Relaxed crystal structures

NbBO4 (I41/amd), relaxed in PBEsol:
{"group": "I4_1/amd", "origin": 2, "cell": {"a": 6.226, "c": 5.47}, "sites": [["Nb", "4a", 0, 0.75, 0.125], ["B", "4b", 0, 0.25, 0.375], ["O", "16h", 0, 0.0716, 0.1995]]}
